Relaxed point defects in Ti9SnO20 (C2/m)

Each is one defect in a periodic cell, named by the atoms that it adds and removes. Nearby atoms may have rearranged, and its site needn't be the most stable one. Unless it was free, the lattice is the bulk crystal's, which may come from another functional.

One O vacancy (O79Sn4Ti36), relaxed in r2SCAN:
119
Lattice="-6.2472 3.2607 -7.1812 1.0968 0 -14.3345 1.0968 -13.0429 -14.3345" pbc="T T T"
Sn -3.976 -9.78 -32.939
O -2.952 -8.482 -31.552
Ti -1.782 -9.788 -30.803
O -0.406 -11.055 -30.107
O -2.667 -9.784 -29.097
O -4.589 -7.787 -28.704
O -4.592 -5.256 -28.691
Ti -3.338 -6.525 -27.925
O -0.085 -9.776 -27.667
Ti -2.009 -9.773 -27.276
O -2.008 -7.796 -27.249
O -3.877 -9.78 -26.907
O -3.896 -3.265 -26.882
O -4.256 -6.533 -26.199
O 0.56 -11.734 -25.875
Ti 0.667 -9.788 -25.859
O -1.324 -9.794 -25.417
Sn -4.862 -9.781 -25.153
O -1.644 -6.53 -24.767
Ti -3.51 -6.512 -24.404
O -3.515 -8.484 -24.313
O -3.506 -4.574 -24.334
O -3.513 -1.947 -24.331
O 1.304 -9.772 -23.987
Ti -2.16 -9.784 -23.734
Ti -2.183 -3.251 -23.651
O -0.959 -11.045 -22.933
O -0.963 -8.516 -22.925
O -0.957 -4.536 -22.934
Ti -0.96 -6.527 -22.841
O -2.876 -6.53 -22.516
Ti 0.423 -9.783 -22.304
O -3.233 -3.259 -21.914
O -3.291 -9.787 -21.804
O -5.15 -5.263 -21.512
Ti -5.134 -3.263 -21.521
O -0.288 -6.533 -21.095
Ti -3.874 -6.539 -20.864
Ti -3.822 0.008 -20.869
O -0.555 -9.783 -20.501
O -0.639 -3.262 -20.499
Ti -2.302 -9.785 -20.186
O -2.572 -7.817 -20.065
O -2.561 -5.258 -20.08
Ti -2.519 -3.28 -20.114
O -2.567 -1.261 -20.081
O -4.44 -3.261 -19.72
Ti -1.332 -6.533 -19.338
O -4.811 -6.542 -19.046
O -4.832 0.021 -19.033
O -0.006 -11.732 -18.678
O -0.005 -7.835 -18.664
O -0.007 -5.21 -18.681
Ti 0.065 -3.269 -18.605
Ti 0.044 -9.785 -18.502
O -1.86 -9.786 -18.287
O -1.871 -3.258 -18.254
Sn 1.364 -6.523 -17.91
O -2.188 -6.514 -17.596
O -2.205 -0.01 -17.596
Ti -4.129 0.008 -17.26
Ti -4.072 -6.529 -17.202
O -4.056 -4.575 -17.172
O -4.061 -1.95 -17.171
O -4.052 1.961 -17.216
O 0.768 -9.791 -16.782
O 0.747 -3.255 -16.807
Ti -2.737 -3.248 -16.514
O 0.383 -6.517 -16.121
O -1.492 -8.513 -15.774
O -1.504 -4.527 -15.761
O -1.514 -1.988 -15.761
Ti -1.537 -6.528 -15.687
Ti -1.631 0.021 -15.648
O -3.424 -6.539 -15.362
O -3.458 0.017 -15.351
Ti -0.27 -9.771 -15.044
Ti -0.241 -3.264 -14.971
O -3.788 -3.258 -14.745
Ti -5.653 -3.254 -14.357
O 1.094 -11.08 -14.311
O 1.087 -4.519 -14.329
O 1.081 -1.968 -14.31
O -0.81 0.003 -13.957
O -0.827 -6.522 -13.929
Ti -4.396 0.024 -13.566
O -1.192 -3.267 -13.327
O -3.111 -5.252 -12.914
Ti -3.076 -3.225 -12.92
O -3.114 -1.269 -12.916
O -3.108 1.275 -12.917
Ti -1.858 -6.498 -12.177
Ti -1.828 0.013 -12.071
O -5.366 0.011 -11.864
O -0.553 -7.84 -11.519
O -0.558 -5.209 -11.51
O -0.545 -1.303 -11.534
Ti -0.48 -3.234 -11.414
O -2.425 -3.249 -11.083
Sn 0.817 -6.528 -10.753
O -2.757 0.01 -10.433
Ti -4.699 -0.004 -9.986
O -4.62 1.959 -9.976
O 0.197 -3.269 -9.635
O -0.168 -6.526 -8.959
O -0.174 0.002 -8.971
O -2.052 -1.99 -8.608
Ti -1.973 -0.001 -8.601
O -3.996 0.007 -8.18
Ti -0.73 -3.278 -7.834
Ti 0.497 -0.009 -7.251
O 0.538 -4.532 -7.155
O 0.542 -1.995 -7.168
O -1.374 0.008 -6.774
O -3.674 1.291 -5.731
Ti -2.436 -0.008 -4.967
O -1.105 -1.311 -4.359
O -0.743 -0.006 -1.86
Ti -0.025 -0.001 -0.212
